Relaxed structures: P63/mmc CrSb(0001) on P3121 Se(10-10)

4 cells of CrSb(0001) on 3 of Se(10-10), with [11-20] along [1-210]; the film is strained by +4.7% and +3.6% in the plane and −4.6% along its normal. The learned potential PET-MAD placed the film on the substrate, for up to three pairs of terminations. DFT then relaxed up to 6 Å on each side of the interface, with the rest of the substrate held and the rest of the film rigid, and the same atoms of each slab alone.

The interface (20 Cr, 20 Sb and 54 Se atoms), relaxed in r2SCAN+rVV10:
94
Lattice="4.312 0 0 0 15.0937 0 0 0 48" pbc="T T F"
Se 2.602 4.926 6.967
Se 2.602 9.957 6.967
Se 2.602 14.988 6.967
Se 1.185 1.598 7.747
Se 1.185 6.629 7.747
Se 1.185 11.66 7.747
Se 2.619 3.26 8.662
Se 2.619 8.291 8.662
Se 2.619 13.322 8.662
Se 0.456 5.018 10.847
Se 0.456 10.05 10.847
Se 0.456 15.081 10.847
Se 3.33 1.677 11.692
Se 3.33 6.708 11.692
Se 3.33 11.739 11.692
Se 0.491 3.354 12.543
Se 0.491 8.385 12.543
Se 0.491 13.417 12.543
Se 2.647 0 14.575
Se 2.647 5.031 14.575
Se 2.647 10.062 14.575
Se 1.174 1.677 15.426
Se 1.174 6.708 15.426
Se 1.174 11.739 15.426
Se 2.647 3.354 16.277
Se 2.647 8.385 16.277
Se 2.647 13.417 16.277
Se 0.491 0 18.309
Se 0.491 5.031 18.309
Se 0.491 10.062 18.309
Se 3.33 1.677 19.16
Se 3.33 6.708 19.16
Se 3.33 11.739 19.16
Se 0.491 3.354 20.011
Se 0.491 8.385 20.011
Se 0.491 13.417 20.011
Se 2.647 0 22.044
Se 2.647 5.031 22.044
Se 2.647 10.062 22.044
Se 1.146 1.647 22.808
Se 1.203 6.741 22.867
Se 1.184 11.737 22.927
Se 2.632 3.328 23.731
Se 2.61 8.422 23.768
Se 2.554 13.463 23.798
Se 0.236 4.912 25.619
Se 3.087 0.977 25.867
Se 2.784 6.073 26.459
Se 0.587 2.205 26.554
Se 3.178 9.809 27.57
Se 1.984 11.82 27.761
Se 0.636 14.688 28.411
Se 0.707 7.288 28.464
Se 2.744 3.428 28.595
Cr 0.955 9.739 29.07
Cr 0.604 2.077 29.216
Cr 2.872 5.965 29.174
Cr 2.778 13.649 29.364
Sb 0.688 4.7 30.627
Sb 2.942 8.518 30.663
Sb 0.586 12.276 30.654
Sb 2.789 0.942 30.758
Cr 0.646 2.224 32.008
Cr 2.841 6.005 31.975
Cr 0.735 9.792 31.969
Cr 2.754 13.505 32.021
Sb 2.816 3.509 33.321
Sb 0.692 7.278 33.306
Sb 2.854 11.026 33.328
Sb 0.631 14.803 33.316
Cr 0.666 2.229 34.671
Cr 2.822 6.002 34.671
Cr 0.666 9.775 34.671
Cr 2.822 13.549 34.671
Sb 2.822 0.971 35.983
Sb 0.666 4.744 35.983
Sb 2.822 8.518 35.983
Sb 0.666 12.291 35.983
Cr 0.666 2.229 37.295
Cr 2.822 6.002 37.295
Cr 0.666 9.775 37.295
Cr 2.822 13.549 37.295
Sb 2.822 3.486 38.608
Sb 0.666 7.26 38.608
Sb 2.822 11.033 38.608
Sb 0.666 14.807 38.608
Cr 0.666 2.229 39.92
Cr 2.822 6.002 39.92
Cr 0.666 9.775 39.92
Cr 2.822 13.549 39.92
Sb 2.822 0.971 41.232
Sb 0.666 4.744 41.232
Sb 2.822 8.518 41.232
Sb 0.666 12.291 41.232

The strained slab of P63/mmc CrSb(0001) alone (20 Cr and 20 Sb atoms), relaxed in r2SCAN+rVV10:
40
Lattice="4.312 0 0 0 15.0937 0 0 0 25.6" pbc="T T F"
Cr 0.681 2.286 6.905
Cr 2.837 6.059 6.905
Cr 0.681 9.832 6.905
Cr 2.837 13.606 6.905
Sb 2.837 1.02 8.066
Sb 0.681 4.793 8.066
Sb 2.837 8.567 8.066
Sb 0.681 12.34 8.066
Cr 0.681 2.288 9.462
Cr 2.837 6.062 9.462
Cr 0.681 9.835 9.462
Cr 2.837 13.609 9.462
Sb 2.837 3.553 10.777
Sb 0.681 7.326 10.777
Sb 2.837 11.1 10.777
Sb 0.681 14.873 10.777
Cr 0.681 2.287 12.144
Cr 2.837 6.06 12.144
Cr 0.681 9.834 12.144
Cr 2.837 13.607 12.144
Sb 2.837 1.029 13.456
Sb 0.681 4.803 13.456
Sb 2.837 8.576 13.456
Sb 0.681 12.35 13.456
Cr 0.681 2.287 14.768
Cr 2.837 6.06 14.768
Cr 0.681 9.834 14.768
Cr 2.837 13.607 14.768
Sb 2.837 3.545 16.08
Sb 0.681 7.318 16.08
Sb 2.837 11.092 16.08
Sb 0.681 14.865 16.08
Cr 0.681 2.287 17.392
Cr 2.837 6.06 17.392
Cr 0.681 9.834 17.392
Cr 2.837 13.607 17.392
Sb 2.837 1.029 18.704
Sb 0.681 4.803 18.704
Sb 2.837 8.576 18.704
Sb 0.681 12.35 18.704
